Relaxed structures: I4/mmm In(110) on P4/nmm ZrSiS(001)

9 cells of In(110) on 8 of ZrSiS(001), with [1-1-1] along [110]; the film is strained by +1.0% and +0.1% in the plane and −0.9% along its normal. The learned potential PET-MAD placed the film on the substrate, for up to three pairs of terminations. DFT then relaxed up to 6 Å on each side of the interface, with the rest of the substrate held and the rest of the film rigid, and the same atoms of each slab alone.

The strained slab of I4/mmm In(110) alone (In45), relaxed in r2SCAN+rVV10:
45
Lattice="7.0876 7.0876 0 -7.0876 7.0876 0 0 0 22.4" pbc="T T F"
In 0.557 1.261 6.398
In -1.801 3.616 6.399
In 2.923 3.618 6.396
In -4.167 5.979 6.395
In 0.557 5.982 6.396
In 5.285 5.982 6.399
In -1.8 8.342 6.405
In 2.925 8.338 6.395
In 0.56 10.703 6.402
In 0.567 3.629 8.833
In -1.8 5.986 8.832
In 2.929 5.985 8.829
In 0.572 8.347 8.834
In -4.161 8.351 8.83
In 5.29 8.35 8.835
In -1.795 10.714 8.834
In 2.93 10.71 8.83
In 0.567 13.078 8.831
In 0.579 1.276 11.208
In -1.784 3.638 11.208
In 2.942 3.638 11.208
In -4.146 6.001 11.208
In 0.579 6.001 11.208
In 5.304 6.001 11.208
In -1.784 8.363 11.208
In 2.942 8.363 11.208
In 0.579 10.726 11.208
In 0.58 3.633 13.522
In -1.782 5.995 13.522
In 2.943 5.995 13.522
In -4.145 8.358 13.522
In 0.58 8.358 13.522
In 5.305 8.358 13.522
In -1.783 10.72 13.522
In 2.943 10.72 13.522
In 0.58 13.083 13.522
In 0.58 1.274 15.838
In -1.782 3.637 15.838
In 2.943 3.637 15.838
In -4.145 5.999 15.838
In 0.58 5.999 15.838
In 5.305 6 15.838
In -1.782 8.362 15.838
In 2.943 8.362 15.838
In 0.58 10.725 15.838
